Relaxed surfaces of MnIrSb (F-43m)

Miller indices refer to the conventional cell with roughly a = 6.2 Å. A slab's termination, or an adsorbate's site, needn't be the most stable one. Unless it was free, the lattice is the bulk crystal's, which may come from another functional.

A (111) slab (4 Ir, 4 Mn and 4 Sb atoms, net moment 15.1 μB), relaxed in r2SCAN with the first 6 atoms held:
12
Lattice="4.3232 0 0 -2.1616 3.744 0 0 0 26.6747" pbc="T T F"
Sb 2.162 1.248 10.69
Ir 0 0 11.572
Mn 0 2.496 12.455
Sb 0 0 14.22
Ir 0 2.496 15.102
Mn 2.162 1.248 15.985
Sb 0 2.496 7.251
Ir 2.162 1.248 8.065
Mn 0 0 8.927
Sb 0 2.496 17.783
Ir 2.162 1.248 18.551
Mn 0 0 19.36

A (110) slab (5 Ir, 5 Mn and 5 Sb atoms, net moment 19.2 μB), relaxed in r2SCAN:
15
Lattice="4.3232 0 0 0 6.114 0 0 0 22.9665" pbc="T T F"
Sb 0 3.048 7.068
Mn 0 0.075 7.226
Ir 2.162 1.593 7.312
Ir 0 4.557 9.294
Sb 2.162 6.082 9.335
Mn 2.162 3.038 9.351
Ir 2.162 1.488 11.483
Sb 0 3.035 11.483
Mn 0 6.078 11.483
Mn 2.162 3.038 13.616
Sb 2.162 6.082 13.632
Ir 0 4.557 13.672
Mn 0 0.075 15.741
Ir 2.162 1.593 15.655
Sb 0 3.048 15.899

A (331) slab (8 Ir, 8 Mn and 8 Sb atoms, net moment 30.7 μB), relaxed in r2SCAN with the first 10 atoms held:
24
Lattice="4.3232 0 0 2.1616 9.4223 0 0 0 24.8398" pbc="T T F"
Ir 2.162 8.43 10.316
Mn 4.323 6.943 10.667
Sb 4.323 3.967 11.368
Ir 2.162 2.48 11.719
Mn 4.323 0.992 12.069
Sb 2.162 7.439 12.771
Ir 4.323 5.951 13.121
Mn 2.162 4.463 13.472
Sb 2.162 1.488 14.173
Ir 0 0 14.524
Sb 4.323 2.958 7.196
Ir 2.162 1.586 7.656
Mn 4.323 0.083 7.915
Sb 2.162 6.446 8.555
Ir 4.323 4.975 8.922
Mn 2.162 3.505 9.293
Sb 2.162 0.491 9.998
Mn 4.323 7.955 14.842
Sb 4.323 4.992 15.619
Ir 2.162 3.537 15.834
Mn 4.323 2.04 16.205
Sb 2.162 8.589 17.09
Ir 4.323 7.087 17.168
Mn 2.162 5.654 17.477

A (211) slab (9 Ir, 9 Mn and 9 Sb atoms, net moment 34.6 μB), relaxed in r2SCAN with the first 12 atoms held:
27
Lattice="4.3232 0 0 0 10.5897 0 0 0 25.5521" pbc="T T F"
Ir 0 0.882 10.904
Mn 0 3.53 10.904
Sb 0 8.825 10.904
Mn 2.162 0 12.152
Sb 2.162 5.295 12.152
Ir 2.162 7.942 12.152
Sb 0 1.765 13.4
Ir 0 4.412 13.4
Mn 0 7.06 13.4
Ir 2.162 0.882 14.648
Mn 2.162 3.53 14.648
Sb 2.162 8.825 14.648
Sb 2.162 8.808 7.249
Ir 2.162 0.763 7.33
Mn 0 0.014 8.381
Ir 0 7.921 8.442
Sb 0 5.303 8.467
Sb 2.162 1.784 9.666
Ir 2.162 4.427 9.677
Mn 2.162 7.039 9.669
Ir 0 7.88 15.801
Sb 0 5.257 15.948
Mn 0 0.002 15.953
Mn 2.162 6.906 16.942
Ir 2.162 4.223 17.011
Sb 2.162 1.482 17.294
Mn 0 3.035 17.851
